Relaxed structures from a DFT study of the reaction Sc-O + H2O → Sc-OH + H-O of one molecule with one Sc-O bond in amorphous Sc2O3

They can include metastable forms, forms that only their symmetry keeps from distorting, and reference structures, such as a clean host or a free molecule. Many lattices were held, and may come from another functional. Learned potentials proposed many of the starting structures, and made any amorphous part.

A cell of the film with the gas or its products, at a minimum along the reaction's path (2 H, 64 O and 42 Sc atoms), relaxed in r2SCAN+rVV10:
108
Lattice="10.9711 0.2395 -0.0408 0.2362 10.6933 0.0107 -0.0471 0.0091 10.8059" pbc="T T T"
O 4.082 6.966 0.245
Sc 2.349 2.533 0.387
O 7.118 4.118 0.438
O 7.483 7.423 0.447
O 3.839 4.267 0.572
Sc 0.384 5.453 0.7
Sc 8.377 2.447 0.942
Sc 5.58 8.141 0.917
Sc 0.613 10.605 0.944
O 4.055 1.705 1.225
Sc 8.287 5.629 1.176
O 6.703 1.382 1.266
O 1.116 3.791 1.421
Sc 9.172 8.552 1.363
O 2.32 9.372 1.428
Sc 5.421 3.174 1.521
O 1.746 6.724 1.536
O 5.199 9.976 1.708
O 9.787 1.294 1.779
O 9.976 6.686 1.867
O 1.513 1.216 1.989
Sc 3.716 5.9 2.019
O 9.365 4.017 2.109
O 10.756 9.465 2.319
Sc 3.169 0.083 2.47
O 7.919 9.38 2.648
Sc 11.002 2.779 2.711
O 5.27 7.238 2.733
Sc 1.485 8.162 3.037
Sc 6.17 0.411 3.087
O 4.72 4.421 3.065
O 7.769 6.152 3.141
O 6.33 2.601 3.459
Sc 9.661 10.789 3.599
Sc 9.691 5.633 3.744
O 2.867 6.607 3.802
Sc 7.058 7.972 3.828
O 4.307 0.883 4.019
O 2.919 9.365 4.007
Sc 6.526 4.81 4.113
O 2.102 2.514 4.237
O 0.293 6.973 4.32
O 10.309 1.795 4.385
H 1.388 3.216 4.431
O 0.29 4.186 4.375
O 7.633 0.438 4.553
Sc 4.324 2.886 4.625
Sc 4.304 7.773 4.58
O 5.755 9.265 4.681
O 8.393 4.167 4.799
Sc 1.693 5.534 5.005
H 2.164 2.026 5.09
O 10.55 9.974 5.19
Sc 7.499 2.321 5.322
O 6.013 6.379 5.38
O 8.228 8.274 5.436
O 5.862 3.63 5.736
O 3.365 4.533 5.704
Sc 10.245 8.111 5.739
Sc 3.655 10.466 5.716
O 9.659 6.068 6.031
Sc 9.999 3.917 6.096
Sc 10.884 0.932 6.212
Sc 6.972 9.915 6.307
O 3.515 1.909 6.359
O 3.537 8.212 6.373
O 9.011 2.247 6.749
O 6.618 1.27 6.814
Sc 7.765 6.67 6.777
O 1.974 10.633 6.82
O 0.679 2.569 6.922
Sc 5.122 5.081 6.982
O 1.38 5.522 7.023
O 5.038 10.286 7.188
Sc 2.445 3.504 7.267
O 0.321 7.964 7.52
Sc 2.262 7.35 7.642
O 6.586 8.094 7.586
Sc 4.887 1.637 7.921
O 6.979 5.158 7.902
O 8.35 9.988 7.934
O 9.881 4.386 8.089
O 10.481 0.652 8.225
O 4.046 6.414 8.226
Sc 4.771 8.557 8.19
Sc 8.047 1.243 8.297
O 4.248 3.743 8.3
Sc 10.681 6.205 8.316
O 9.014 7.364 8.394
Sc 10.23 9.448 8.757
Sc 10.886 2.683 8.866
Sc 2.069 10.64 8.857
O 2.917 8.781 8.988
O 1.758 3.646 9.32
Sc 8.195 4.406 9.277
O 3.58 0.9 9.403
O 6.319 1.496 9.38
Sc 7.61 8.507 9.367
Sc 3.321 5.11 9.651
O 1.354 6.352 9.699
O 8.952 2.539 9.779
O 5.754 9.233 9.947
O 0.756 9.351 10.118
O 0.943 1.302 10.245
O 9.558 5.483 10.346
O 9.062 9.497 10.442
Sc 5.197 0.499 10.725
Sc 2.203 7.997 10.761

A cell of the film after the reaction (2 H, 64 O and 42 Sc atoms), relaxed in r2SCAN+rVV10:
108
Lattice="10.9711 0.2395 -0.0408 0.2362 10.6933 0.0107 -0.0471 0.0091 10.8059" pbc="T T T"
O 4.061 6.952 0.196
Sc 2.351 2.556 0.411
O 7.108 4.122 0.42
O 7.446 7.464 0.438
O 3.835 4.26 0.581
Sc 0.33 5.483 0.633
Sc 5.545 8.151 0.894
Sc 8.431 2.476 0.967
Sc 0.631 10.646 0.971
O 4.075 1.705 1.214
Sc 8.246 5.659 1.162
O 6.734 1.398 1.257
O 1.057 3.821 1.328
Sc 9.156 8.599 1.348
O 2.329 9.381 1.383
Sc 5.445 3.182 1.506
O 1.725 6.724 1.474
O 5.222 9.989 1.704
O 9.824 1.335 1.81
O 9.935 6.731 1.822
O 1.552 1.248 2.047
Sc 3.703 5.887 1.975
O 9.334 4.063 2.109
O 10.759 9.481 2.319
Sc 3.411 10.75 2.458
O 7.903 9.408 2.645
O 5.226 7.25 2.707
Sc 0.121 2.67 2.821
O 4.749 4.451 3.041
Sc 1.465 8.102 3.007
Sc 6.185 0.451 3.06
O 7.702 6.172 3.125
O 6.287 2.589 3.454
Sc 9.702 10.825 3.601
Sc 9.641 5.685 3.723
O 2.83 6.517 3.749
Sc 7.03 8.006 3.807
O 2.933 9.263 3.94
O 4.257 0.876 4.042
O 2.228 3.166 3.96
Sc 6.514 4.809 4.125
O 11.006 4.426 4.336
O 0.28 6.906 4.279
O 10.441 1.777 4.382
O 7.636 0.46 4.541
H 1.795 2.619 4.641
Sc 4.249 2.928 4.556
Sc 4.306 7.58 4.582
O 5.687 9.224 4.717
O 8.321 4.179 4.844
Sc 1.721 5.239 4.819
O 10.568 9.977 5.199
Sc 7.451 2.329 5.342
O 5.991 6.375 5.382
O 8.225 8.278 5.405
Sc 3.756 10.257 5.567
O 5.804 3.591 5.741
Sc 10.27 8.093 5.689
O 3.439 4.643 5.791
Sc 9.967 3.935 6.09
O 9.622 6.1 6.11
Sc 10.92 0.95 6.187
O 3.539 8.209 6.335
Sc 6.97 9.919 6.308
O 3.394 2.003 6.398
H 2.629 1.317 6.556
O 1.875 0.087 6.732
O 9.021 2.211 6.726
O 6.602 1.274 6.831
Sc 7.747 6.703 6.778
O 0.696 2.598 6.929
O 1.311 5.484 6.908
Sc 5.127 5.058 7.006
O 5.026 10.31 7.16
Sc 2.379 3.659 7.324
O 0.335 7.98 7.477
Sc 2.248 7.278 7.552
O 6.568 8.13 7.58
Sc 4.885 1.663 7.946
O 7 5.172 7.903
O 8.355 10.016 7.918
O 9.879 4.366 8.105
O 10.583 0.629 8.203
Sc 10.63 6.218 8.233
O 4.03 6.416 8.214
Sc 4.736 8.584 8.172
Sc 8.039 1.254 8.296
O 4.246 3.75 8.338
O 9.012 7.428 8.405
Sc 10.222 9.436 8.739
Sc 10.899 2.683 8.868
O 2.855 8.771 8.912
Sc 2.046 10.637 8.852
O 1.755 3.678 9.33
Sc 8.182 4.384 9.282
O 3.581 0.88 9.377
O 6.303 1.529 9.377
Sc 7.588 8.538 9.367
O 1.325 6.359 9.629
Sc 3.338 5.15 9.68
O 8.969 2.514 9.784
O 5.713 9.25 9.932
O 0.724 9.365 10.129
O 0.974 1.309 10.261
O 9.493 5.506 10.324
O 9.029 9.541 10.423
Sc 5.2 0.51 10.726
Sc 2.167 8.007 10.706

A cell of the film with the gas or its products, at a minimum along the reaction's path (2 H, 64 O and 42 Sc atoms), relaxed in r2SCAN+rVV10:
108
Lattice="10.6758 -0.2415 -0.0293 -0.237 10.7032 0.0977 -0.0267 0.1003 10.9111" pbc="T T T"
Sc 3.228 2.054 0.107
Sc 8.201 1.506 0.199
Sc 6.19 3.921 0.278
O 9.422 10.474 0.364
Sc 5.499 10.12 0.452
Sc 8.912 5.448 0.581
O 2.142 6.694 0.838
O 1.451 0.992 0.857
O 2.512 3.773 0.875
Sc 6.141 7.136 0.923
O 8.052 3.636 1.1
Sc 3.59 5.442 1.347
O 9.665 7.265 1.412
O 6.495 0.986 1.518
O -0.073 4.907 1.483
O 7.229 8.843 1.473
H -0.125 8.238 1.628
Sc 2.497 10.175 1.635
O 3.72 1.56 2.04
O 0.847 8.822 2.044
O 7.457 6.021 2.126
O 4.299 9.42 2.15
O 8.972 1.293 2.192
O 5.343 3.895 2.176
Sc 0.022 0.474 2.327
Sc 9.53 3.181 2.448
Sc 0.997 6.531 2.5
O 4.892 6.621 2.481
Sc 2.39 2.995 2.814
O 2.338 5.087 2.959
H 0.707 9.035 2.987
Sc 7.441 10.45 2.973
Sc 5.389 1.995 3.059
Sc 8.518 7.567 3.106
O 0.526 2.476 3.25
O 1.819 -0.005 3.326
O 9.194 9.499 3.285
Sc 6.103 5.318 3.582
Sc 4.318 8.153 3.716
O 10.191 6.784 4.036
O 2.319 7.415 3.964
O 6.899 1.049 4.221
O 9.037 3.664 4.303
O 6.414 9.015 4.348
O 3.409 3.461 4.479
O 4.421 1.111 4.82
O 7.637 6.38 4.773
Sc 2.858 5.394 4.887
O 6.112 3.712 4.993
Sc 2.605 0.022 5.068
O 4.842 6.298 5.168
Sc 0.193 2.943 5.262
O 0.77 4.933 5.311
Sc 9.345 5.354 5.4
Sc 7.759 2.399 5.539
Sc 0.899 7.692 5.498
O 3.857 9.244 5.452
Sc 5.548 10.522 5.647
O 9.464 1.386 5.68
O 1.484 1.523 5.878
Sc 7.388 8.139 5.984
O 0.914 9.545 5.997
Sc 4.42 2.776 6.066
O 2.356 6.659 6.494
O 8.655 9.476 6.594
Sc 10.537 -0.034 6.688
Sc 6.372 5.145 6.661
O 8.229 4.06 6.837
O 10.332 6.445 6.929
Sc 3.998 7.728 6.87
O 6.649 1.156 6.968
O 2.935 4.032 7.114
O 5.935 8.955 7.224
Sc 1.165 5.256 7.429
O 7.534 6.674 7.424
O 0.234 3.44 7.483
O 3.869 1.314 7.613
Sc 1.994 2.263 7.713
O 5.446 3.681 7.652
O 5.009 6.292 7.963
Sc 7.616 10.47 8.164
O 1.293 0.361 8.341
O 9.418 0.956 8.419
O 2.993 8.443 8.414
Sc 9.115 3.171 8.572
Sc 9.23 6.815 8.604
Sc 5.666 1.859 8.837
Sc 4.03 4.779 8.84
Sc 6.308 7.608 8.909
Sc 2.888 10.309 8.968
O 8.065 8.725 9.085
O 2.042 5.542 9.286
O 9.781 5.008 9.52
O 1.789 2.648 9.645
O 7.305 2.947 9.659
O 6.942 0.385 9.81
O 10.467 7.792 9.814
Sc 0.304 1.069 10.011
Sc 1.777 7.703 9.985
O 4.657 3.205 10.078
O 4.331 0.599 10.219
O 7.598 6.636 10.36
O 5.348 8.455 10.417
O 9.99 2.556 10.487
Sc 0.841 4.289 10.58
O 2.143 9.536 10.663
O 5.026 5.665 10.78
Sc 8.843 8.735 10.897

A cell of the film after the reaction (2 H, 64 O and 42 Sc atoms), relaxed in r2SCAN+rVV10:
108
Lattice="10.6758 -0.2415 -0.0293 -0.237 10.7032 0.0977 -0.0267 0.1003 10.9111" pbc="T T T"
Sc 8.953 8.511 0.061
Sc 8.199 1.475 0.208
Sc 3.23 2.092 0.185
Sc 6.175 3.91 0.316
O 9.426 10.39 0.353
Sc 5.523 10.067 0.486
Sc 8.868 5.332 0.587
O 2.104 6.863 0.764
H 0.749 8.897 0.817
O 1.439 0.989 0.913
O 2.516 3.847 0.86
Sc 6.12 7.074 0.908
O 8.031 3.499 1.151
Sc 3.467 5.579 1.31
O -0.08 4.815 1.435
O 9.585 7.046 1.423
Sc 2.553 10.172 1.426
O 6.489 0.942 1.544
O 7.231 8.762 1.495
O 0.747 9.013 1.791
O 7.348 5.905 2.106
O 4.301 9.42 2.136
O 9.024 1.175 2.182
O 3.626 1.63 2.159
O 5.338 3.851 2.194
Sc 0.02 0.242 2.294
Sc 9.59 3.073 2.434
Sc 0.834 6.816 2.372
O 4.827 6.643 2.467
Sc 2.357 3.157 2.814
O 2.202 5.262 2.909
Sc 8.503 7.485 3.042
Sc 7.431 10.415 3.006
Sc 5.372 1.977 3.05
O 0.593 2.389 3.294
O 9.132 9.415 3.367
O 1.708 10.412 3.465
Sc 6.021 5.307 3.573
H 1.602 9.434 3.565
Sc 4.316 8.211 3.719
O 2.202 7.638 3.911
O 10.155 6.763 4.053
O 6.899 1.053 4.235
O 9.069 3.62 4.28
O 6.355 9.048 4.377
O 3.405 3.63 4.463
Sc 2.775 5.529 4.794
O 7.588 6.345 4.768
O 4.419 1.184 4.884
O 6.095 3.74 5.02
O 4.755 6.401 5.133
Sc 2.674 0.07 5.209
Sc 0.215 2.928 5.264
O 0.766 4.906 5.33
Sc 9.344 5.329 5.363
Sc 7.774 2.402 5.523
Sc 0.816 7.75 5.505
O 3.867 9.296 5.497
O 9.478 1.39 5.716
Sc 5.564 10.556 5.692
O 1.554 1.572 5.895
Sc 4.379 2.881 6.043
Sc 7.403 8.147 5.953
O 0.923 9.599 6.014
O 2.3 6.717 6.46
O 8.676 9.445 6.647
Sc 10.517 -0.019 6.731
Sc 6.405 5.154 6.654
O 8.239 4.061 6.83
Sc 4.001 7.716 6.839
O 10.299 6.42 6.925
O 6.723 1.16 6.98
O 2.942 4.034 7.171
O 5.967 8.969 7.233
Sc 1.162 5.242 7.402
O 7.511 6.698 7.404
O 0.259 3.414 7.516
O 5.459 3.7 7.649
O 3.91 1.296 7.695
Sc 2.015 2.271 7.762
O 4.99 6.28 7.949
Sc 7.609 10.398 8.218
O 1.302 0.38 8.312
O 3.039 8.469 8.404
O 9.41 0.896 8.454
Sc 9.13 3.113 8.564
Sc 9.175 6.72 8.609
Sc 5.763 1.936 8.753
Sc 4.041 4.772 8.88
Sc 6.285 7.595 8.911
Sc 2.885 10.32 8.998
O 8.028 8.68 9.193
O 2.035 5.537 9.273
O 9.774 4.933 9.503
O 1.805 2.604 9.696
O 7.343 2.963 9.659
O 6.829 0.408 9.791
Sc 1.743 7.646 9.829
O 10.431 7.685 9.785
Sc 0.335 0.994 10.038
O 4.695 3.116 10.091
O 7.525 6.481 10.325
O 5.313 8.414 10.429
O 9.989 2.486 10.489
O 1.848 9.54 10.514
O 4.082 0.4 10.57
Sc 0.796 4.243 10.564
O 4.946 5.619 10.776

A cell of the film with the gas or its products, at a minimum along the reaction's path (2 H, 64 O and 42 Sc atoms), relaxed in r2SCAN+rVV10:
108
Lattice="10.5868 -0.1743 -0.2127 -0.1764 10.6296 -0.2888 -0.2137 -0.2907 10.9899" pbc="T T T"
Sc 6.372 2.746 -0.107
O 7.729 7.982 -0.133
O 2.165 1.687 -0.028
O 10.069 1.916 0.137
Sc 1.33 5.858 0.123
Sc 5.45 10.418 0.226
Sc 6.907 6.006 0.252
Sc 4.052 7.544 0.539
O 2.451 4.211 0.603
O 7.628 4.095 0.706
O 10.389 4.647 0.879
O 9.271 9.849 1.131
Sc 2.599 0.01 1.153
O 7.008 1.153 1.237
O 4.866 3.274 1.176
Sc 1.014 2.982 1.52
O 5.219 6.092 1.569
O 2.539 6.569 1.61
O 5.65 8.861 1.687
Sc 7.756 8.631 1.817
Sc 8.962 1.255 1.897
O 4.393 0.642 2.01
O 7.882 6.512 2.115
Sc 3.716 4.7 2.242
Sc 8.761 4.461 2.26
O 2.536 9.22 2.474
O 1.463 1.068 2.557
O 9.995 2.843 2.656
Sc 5.763 2.115 2.766
O 0.073 8.096 2.921
Sc 0.251 10.039 3.065
O 7.396 3.15 3.223
O 1.948 3.797 3.201
Sc 5.877 6.928 3.347
Sc 4.298 9.935 3.267
Sc 2.015 7.362 3.4
O 9.288 0.297 3.647
O 4.504 3.294 3.731
O 7.585 8.35 3.841
Sc 9.382 6.999 3.901
O 3.969 6.078 3.953
Sc 2.619 2.101 4.077
O 9.102 5.039 4.128
O 6.008 0.627 4.417
O 0.849 6.096 4.49
O 5.06 8.521 4.48
Sc 0.306 4.011 4.557
O 6.463 5.72 4.899
O 3.431 0.372 4.955
Sc 7.658 3.905 5.021
Sc 6.738 9.663 5.238
O 0.373 9.994 5.183
O 1.106 2.09 5.334
Sc 4.573 4.651 5.341
Sc 9.914 0.842 5.392
O 9.315 2.787 5.363
O 2.429 8.082 5.384
O 9.206 7.418 5.791
O 3.44 3.082 5.863
Sc 4.884 1.566 6.008
O 6.016 3.353 6.243
Sc 4.289 7.673 6.19
Sc 2.135 9.988 6.156
O 8.428 10.292 6.305
H 7.76 1.94 6.449
Sc 1.475 6.367 6.357
Sc 7.451 6.643 6.451
O 0.829 4.424 6.621
O 3.45 5.884 6.783
O 6.24 8.276 6.778
O 8.44 4.871 7.007
Sc 9.749 8.849 7.077
O 5.952 0.345 7.209
Sc 2.143 2.795 7.248
O 8.021 2.174 7.347
Sc 9.823 3.358 7.262
O 3.309 1.013 7.515
O 5.932 5.866 7.737
O 3.415 8.814 7.696
H 0.66 0.798 7.841
O 0.576 7.363 7.864
O 0.92 10.022 7.908
O 0.335 1.763 8.013
Sc 6.81 3.992 8.182
O 8.424 7.622 8.264
Sc 7.671 0.422 8.454
Sc 4.57 -0.142 8.627
Sc 9.585 5.996 8.637
O 2.848 3.782 8.798
Sc 4.082 5.433 8.796
O 9.086 10.046 8.949
Sc 6.497 7.768 8.957
Sc 1.853 8.381 9.187
O -0.195 4.331 9.287
O 6.139 9.731 9.322
O 7.622 2.199 9.568
O 5.32 3.906 9.622
O 7.926 5.13 9.598
O 2.605 6.56 9.9
Sc 0.353 0.673 9.954
O 5.195 6.717 10.097
O 4.718 1.093 10.218
Sc 3.383 2.74 10.442
Sc 9.031 3.474 10.41
Sc 9.354 8.55 10.369
O -0.175 7.02 10.453
O 3.459 9.149 10.591
O 0.749 9.546 10.579

A cell of the film after the reaction (2 H, 64 O and 42 Sc atoms), relaxed in r2SCAN+rVV10:
108
Lattice="10.5868 -0.1743 -0.2127 -0.1764 10.6296 -0.2888 -0.2137 -0.2907 10.9899" pbc="T T T"
Sc 6.353 2.766 -0.183
O 7.73 8.007 -0.142
O 2.144 1.668 0.028
O 10.007 1.931 0.105
Sc 1.301 5.845 0.117
Sc 6.829 6.008 0.23
Sc 5.448 10.44 0.182
O 2.411 4.187 0.586
Sc 3.96 7.617 0.645
O 7.623 4.07 0.666
O 10.364 4.621 0.847
O 6.969 1.209 1.148
Sc 2.594 -0.045 1.176
O 4.856 3.295 1.151
O 9.2 9.9 1.26
Sc 0.993 2.949 1.489
O 5.171 6.141 1.594
O 2.488 6.457 1.647
O 5.716 8.946 1.67
Sc 7.719 8.596 1.819
O 4.381 0.676 1.992
Sc 8.823 1.359 2.038
O 7.849 6.482 2.07
Sc 8.775 4.482 2.197
Sc 3.691 4.69 2.247
O 2.908 8.959 2.204
O 1.452 0.924 2.632
O 10.035 2.847 2.639
Sc 5.735 2.139 2.706
O 0.178 8.222 2.985
O 7.497 3.014 3.157
O 1.986 3.713 3.174
Sc 4.392 9.92 3.214
Sc 0.028 10.166 3.213
Sc 5.896 6.87 3.377
Sc 2.061 7.385 3.382
O 4.595 3.347 3.744
O 9.119 0.405 3.815
Sc 9.479 6.989 3.893
O 7.647 8.264 3.887
O 3.983 6.061 4.012
Sc 2.594 2.029 4.099
O 9.095 5.051 4.062
O 6.019 0.616 4.38
O 0.875 6.085 4.427
O 5.088 8.486 4.445
Sc 0.342 4.024 4.52
O 3.433 0.298 4.909
O 6.483 5.643 4.903
Sc 7.692 3.86 4.965
Sc 6.745 9.636 5.222
O 9.412 2.91 5.303
O 0.248 10.024 5.34
O 1.108 2.034 5.366
Sc 4.605 4.652 5.374
O 2.396 8.114 5.362
Sc 9.754 0.919 5.602
O 3.492 3.053 5.844
O 9.376 7.262 5.806
Sc 4.915 1.523 5.967
Sc 4.27 7.665 6.165
Sc 2.113 10.016 6.15
O 6.153 3.227 6.319
Sc 1.428 6.399 6.339
Sc 7.505 6.664 6.408
O 8.389 10.049 6.353
O 0.869 4.44 6.6
O 6.222 8.24 6.734
H 7.54 2.15 6.754
O 3.399 5.903 6.793
O 8.399 4.829 7.019
Sc 9.827 8.807 7.048
O 8.396 1.823 7.112
O 5.977 0.324 7.178
Sc 2.173 2.809 7.226
Sc 9.849 3.409 7.245
O 3.323 1.006 7.472
O 5.868 5.905 7.705
O 3.418 8.822 7.661
H 0.723 0.844 7.867
O 0.611 7.357 7.929
O 0.957 10.031 7.967
O 0.39 1.794 8.053
Sc 6.743 4.142 8.224
O 8.397 7.609 8.186
Sc 7.697 0.345 8.417
Sc 4.571 -0.141 8.6
Sc 9.57 6.043 8.678
O 2.859 3.79 8.793
Sc 4.015 5.507 8.839
Sc 6.49 7.769 8.943
O 9.091 10.027 8.996
Sc 1.887 8.435 9.183
O 7.515 2.334 9.322
O -0.203 4.373 9.283
O 6.139 9.741 9.291
O 7.894 5.193 9.605
O 5.291 4.045 9.7
Sc 0.347 0.665 9.972
O 2.567 6.604 9.967
O 5.154 6.802 10.115
O 4.706 1.132 10.159
Sc 3.351 2.741 10.446
Sc 9.003 3.459 10.353
O -0.249 7.019 10.526
Sc 9.36 8.593 10.466
O 3.464 9.215 10.515
O 0.74 9.534 10.619

A cell of the film with the gas or its products, at a minimum along the reaction's path (2 H, 64 O and 42 Sc atoms), relaxed in r2SCAN+rVV10:
108
Lattice="10.9711 0.2395 -0.0408 0.2362 10.6933 0.0107 -0.0471 0.0091 10.8059" pbc="T T T"
Sc 5.538 0.372 0.089
H 3.413 0.766 0.085
O 4.03 7.004 0.247
H 3.189 9.974 0.402
Sc 2.244 2.717 0.458
O 7.076 4.111 0.516
O 7.467 7.389 0.507
O 3.789 4.318 0.574
Sc 0.364 5.456 0.711
O 4.075 1.72 1.022
Sc 8.42 2.484 1.019
Sc 5.566 8.086 0.958
Sc 0.643 10.681 1.083
Sc 8.278 5.626 1.236
O 6.784 1.345 1.353
Sc 9.185 8.555 1.413
Sc 5.402 3.201 1.501
O 2.351 9.365 1.48
O 1.126 3.885 1.617
O 1.719 6.745 1.563
O 5.267 9.942 1.822
O 9.806 1.319 1.873
O 9.968 6.691 1.892
Sc 3.663 5.904 2.041
O 9.342 4.016 2.178
O 1.582 1.292 2.25
O 10.769 9.475 2.371
Sc 3.425 10.744 2.59
O 7.957 9.375 2.726
O 5.241 7.218 2.763
Sc 10.978 2.853 2.867
O 4.698 4.407 3.05
Sc 1.454 8.116 3.099
Sc 6.193 0.396 3.19
O 7.764 6.164 3.199
O 6.327 2.607 3.49
Sc 9.653 10.785 3.654
Sc 9.694 5.649 3.813
O 2.841 6.573 3.866
Sc 7.041 7.977 3.877
O 4.3 0.92 3.973
O 2.907 9.356 4.04
Sc 6.521 4.803 4.129
O 0.236 4.13 4.414
O 0.264 6.947 4.361
O 10.293 1.801 4.478
O 7.64 0.439 4.621
Sc 4.284 7.768 4.604
Sc 4.358 2.884 4.652
O 5.739 9.299 4.727
O 8.358 4.153 4.847
Sc 1.663 5.401 5.042
O 10.53 9.958 5.226
Sc 7.483 2.318 5.376
O 5.963 6.378 5.387
O 8.182 8.271 5.499
O 3.262 4.354 5.68
O 5.842 3.637 5.773
Sc 10.201 8.103 5.777
Sc 3.618 10.473 5.77
O 9.61 6.059 6.04
Sc 9.979 3.885 6.126
O 3.59 1.855 6.224
Sc 10.866 0.921 6.261
O 3.565 8.254 6.382
Sc 6.924 9.883 6.393
O 6.582 1.246 6.847
O 8.964 2.22 6.812
Sc 7.719 6.639 6.81
O 1.919 10.577 6.788
O 0.599 2.56 7.023
Sc 5.043 5.101 6.992
O 1.336 5.574 7.03
O 4.962 10.303 7.334
Sc 2.461 3.188 7.355
Sc 2.198 7.415 7.553
O 0.22 7.985 7.578
O 6.532 8.09 7.617
Sc 4.833 1.668 7.913
O 6.885 5.156 7.939
O 8.347 9.978 7.988
O 9.8 4.386 8.112
O 3.968 6.458 8.209
O 10.522 0.661 8.312
Sc 7.991 1.241 8.335
O 4.21 3.834 8.32
Sc 10.678 6.181 8.319
Sc 4.709 8.537 8.281
O 8.936 7.239 8.444
O 2.941 1.605 8.711
O 2.778 8.756 8.928
Sc 10.222 9.484 8.852
Sc 1.986 10.718 8.853
Sc 10.836 2.728 8.963
Sc 8.143 4.435 9.302
O 6.207 1.474 9.412
Sc 7.608 8.431 9.395
O 1.564 3.82 9.515
Sc 3.24 5.156 9.623
O 1.244 6.423 9.743
O 8.867 2.541 9.817
O 5.804 9.185 10.008
O 0.697 9.412 10.262
O 0.834 1.406 10.446
O 9.525 5.412 10.422
O 8.985 9.482 10.486
O 3.53 10.561 10.461
Sc 2.11 7.986 10.738

A cell of the film after the reaction (2 H, 64 O and 42 Sc atoms), relaxed in r2SCAN+rVV10:
108
Lattice="10.9711 0.2395 -0.0408 0.2362 10.6933 0.0107 -0.0471 0.0091 10.8059" pbc="T T T"
Sc 5.742 0.271 0.054
H 3.774 1.143 0.174
O 3.96 6.857 0.309
O 3.812 4.167 0.521
O 7.421 7.409 0.537
O 7.119 4.072 0.572
Sc 2.166 2.722 0.729
Sc 0.263 5.207 0.922
Sc 8.505 2.465 1.02
Sc 5.477 7.997 0.97
O 4.032 1.59 1.07
Sc 0.635 10.643 1.139
Sc 8.227 5.67 1.244
O 6.816 1.344 1.386
Sc 9.165 8.583 1.427
Sc 5.472 3.165 1.474
O 1.59 6.688 1.486
O 2.3 9.337 1.47
O 5.276 9.894 1.76
O 9.805 1.307 1.958
O 9.559 4.074 2.008
Sc 3.51 5.735 2.034
O 9.871 6.729 1.965
O 1.399 3.973 2.076
O 1.573 1.259 2.361
O 10.726 9.462 2.417
Sc 3.41 10.636 2.528
O 5.213 7.184 2.802
O 7.939 9.41 2.751
Sc 10.998 2.846 3.003
O 4.735 4.359 2.972
Sc 1.42 8.077 3.053
Sc 6.178 0.363 3.206
O 7.673 6.132 3.191
O 6.285 2.533 3.528
Sc 9.601 10.788 3.7
O 2.788 6.537 3.832
Sc 9.599 5.728 3.863
Sc 7.003 7.983 3.857
O 4.266 0.817 3.952
O 2.89 9.282 4.033
Sc 6.399 4.848 4.166
O 0.203 6.967 4.346
O 10.991 4.412 4.412
O 10.181 1.816 4.522
Sc 4.327 2.754 4.577
Sc 4.237 7.72 4.596
O 7.575 0.431 4.708
O 5.718 9.261 4.737
O 8.237 4.222 4.892
Sc 1.548 5.378 4.958
O 2.85 3.941 5.133
O 10.511 9.996 5.265
Sc 7.384 2.349 5.426
O 8.208 8.225 5.449
O 5.926 6.369 5.48
O 5.696 3.681 5.771
Sc 10.231 8.143 5.79
Sc 3.616 10.407 5.762
O 9.672 6.084 6.148
Sc 9.889 3.913 6.161
Sc 10.865 0.962 6.289
O 3.691 1.757 6.29
O 3.562 8.216 6.411
Sc 6.939 9.927 6.39
O 8.873 2.276 6.84
O 0.522 2.63 6.838
Sc 7.78 6.664 6.801
O 1.938 10.6 6.819
O 6.513 1.298 6.933
Sc 2.431 3.183 7.01
O 1.513 5.495 6.999
Sc 5.216 5.077 7.181
O 5.003 10.247 7.297
O 0.305 8.014 7.55
O 6.612 8.081 7.618
Sc 2.224 7.371 7.656
Sc 4.792 1.534 8.027
O 7.015 5.152 8.002
O 8.339 10.02 7.976
O 4.066 3.783 8.246
O 9.936 4.387 8.184
Sc 4.761 8.443 8.188
O 10.532 0.678 8.323
Sc 10.724 6.211 8.337
O 4.065 6.423 8.282
Sc 8.046 1.282 8.373
O 9.044 7.374 8.433
O 2.155 2.008 8.64
Sc 10.191 9.47 8.832
Sc 1.679 0.078 8.877
Sc 0.143 2.541 9.041
O 2.935 8.873 9.051
Sc 8.292 4.381 9.349
Sc 7.61 8.399 9.422
O 6.291 1.563 9.474
O 1.464 6.514 9.487
Sc 3.147 5.123 9.65
O 3.799 0.405 9.758
H 3.976 10.117 9.765
O 8.992 2.529 9.875
O 5.765 9.092 9.993
O 1.187 4.048 10.187
O 0.649 9.378 10.25
O 9.477 5.56 10.426
O 8.903 9.544 10.494
O 0.845 1.363 10.617
Sc 2.111 7.997 10.748
